Relaxed surfaces of InGa3As4 (I-42m)

Miller indices refer to the conventional cell with roughly a = 5.8 Å, c = 11.5 Å. A slab's termination, or an adsorbate's site, needn't be the most stable one. Unless it was free, the lattice is the bulk crystal's, which may come from another functional.

A (110) slab (12 As, 9 Ga and 3 In atoms), relaxed in r2SCAN with the first 8 atoms held:
24
Lattice="7.0687 0 0 -2.3444 6.6686 0 0 0 24.6582" pbc="T T F"
In 0 0 11.256
As 0.018 2.617 11.256
Ga 2.362 3.334 11.256
As 2.262 5.784 11.256
As 3.584 2.468 13.197
Ga 3.534 0 13.299
Ga -1.172 3.334 13.299
As -1.122 5.803 13.402
As -0.26 2.54 6.977
As 2.242 6.072 6.977
Ga 6.743 0.231 7.641
In 2.048 3.557 7.58
As -1.1 5.787 9.096
Ga -1.139 3.306 9.158
Ga 1.228 6.646 9.158
As 3.615 2.447 9.324
As -0.064 2.431 15.315
As 2.41 5.923 15.315
In 2.407 3.303 15.432
Ga -2.305 6.641 15.423
Ga 3.233 0.245 16.929
Ga 5.566 3.538 16.929
As -1.263 5.902 17.546
As 3.5 2.528 17.737

A (102) slab (24 As, 18 Ga and 6 In atoms), relaxed in r2SCAN:
48
Lattice="5.7789 0 0 0 16.3296 0 0 0 24.7277" pbc="T T F"
As 1.558 8.178 6.91
As 1.251 4.219 7.024
As 1.323 16.173 7.045
As 1.363 12.211 7.107
In 2.564 2.051 7.656
Ga 2.574 6.13 7.73
Ga 2.579 10.215 7.731
Ga 2.573 14.218 7.762
In 0.117 8.162 9.143
Ga 0.123 4.062 9.224
Ga 0.094 12.228 9.229
As 4.497 14.277 9.236
Ga 0.109 16.312 9.19
As 4.388 6.019 9.348
As 4.511 2.017 9.39
As 4.363 10.283 9.351
As 1.616 4.075 11.223
As 1.44 0.075 11.291
As 1.457 12.131 11.316
Ga 2.987 2.012 11.37
Ga 2.983 6.119 11.384
As 1.579 8.136 11.363
Ga 2.973 10.175 11.41
In 2.972 14.275 11.394
In 0.083 4.054 13.334
Ga 0.084 8.154 13.318
Ga 0.094 12.209 13.343
As 4.329 1.923 13.436
As 4.346 6.198 13.411
As 4.469 10.193 13.365
Ga 0.097 16.316 13.358
As 4.505 14.254 13.504
As 1.622 16.312 15.337
As 1.474 8.045 15.377
As 1.498 12.309 15.38
Ga 2.999 2.017 15.538
As 1.608 4.051 15.491
Ga 2.983 6.1 15.498
Ga 3.012 14.266 15.504
In 3.007 10.166 15.584
Ga 5.463 4.11 16.966
Ga 5.469 8.114 16.996
Ga 5.463 12.198 16.998
In 5.454 16.277 17.071
As 4.252 6.117 17.621
As 4.212 2.156 17.683
As 4.141 14.109 17.704
As 4.447 10.151 17.818

A (001) slab (12 As, 9 Ga and 3 In atoms), relaxed in r2SCAN:
24
Lattice="5.7789 0 0 0 5.7789 0 0 0 31.6438" pbc="T T F"
Ga 0 2.889 8.335
As 4.072 1.365 8.431
As 1.706 4.414 8.431
In 0 0 10.021
Ga 2.889 2.889 10.044
As 1.517 1.512 11.552
As 4.262 4.266 11.552
Ga 2.889 0 12.94
Ga 0 2.889 12.933
As 4.407 1.374 14.323
As 1.372 4.405 14.323
Ga 0 0 15.822
In 2.889 2.889 15.822
As 1.372 1.374 17.32
As 4.407 4.405 17.32
Ga 2.889 0 18.704
Ga 0 2.889 18.71
As 4.262 1.512 20.092
As 1.517 4.266 20.092
In 0 0 21.622
Ga 2.889 2.889 21.6
As 1.706 1.365 23.212
As 4.072 4.414 23.212
Ga 0 2.889 23.309

A (211) slab (20 As, 15 Ga and 5 In atoms), relaxed in r2SCAN with the first 14 atoms held:
40
Lattice="7.0687 0 0 -0.0178 10.8054 0 0 0 26.5902" pbc="T T F"
As 5.929 3.154 11.185
Ga 7.051 9.26 11.583
As 4.707 9.924 11.855
Ga 5.879 5.401 12.214
As 3.567 6.164 12.636
In 4.707 1.541 12.844
As 2.244 2.361 13.179
Ga 3.517 8.487 13.475
As 1.204 9.328 13.707
Ga 2.344 4.628 14.105
As 0 5.292 14.377
Ga 1.172 0.769 14.736
As 5.929 1.532 15.158
In 7.051 7.715 15.366
As 5.695 4.689 7.36
As 4.377 0.791 7.894
Ga 0.576 3.399 7.888
In 6.935 0.849 8.101
As 3.477 7.862 8.397
Ga 5.491 6.628 8.783
Ga 4.662 3.02 8.946
As 2.386 3.807 9.454
Ga 3.653 10 9.607
As 1.272 10.735 10.115
In 2.423 6.308 10.231
As 6.988 6.987 10.691
Ga 1.178 2.272 10.977
As 4.614 8.609 15.595
Ga 5.93 3.842 16.05
As 3.632 4.758 16.284
Ga 4.754 10.756 16.715
As 2.348 0.719 16.972
Ga 3.776 7.067 17.24
In 1.943 3.265 17.588
As 1.428 7.659 17.643
Ga 0.786 9.934 18.017
As 6.666 3.905 18.455
Ga 6.754 6.32 18.576
As 5.659 10.12 18.965
As 4.957 7.729 19.334
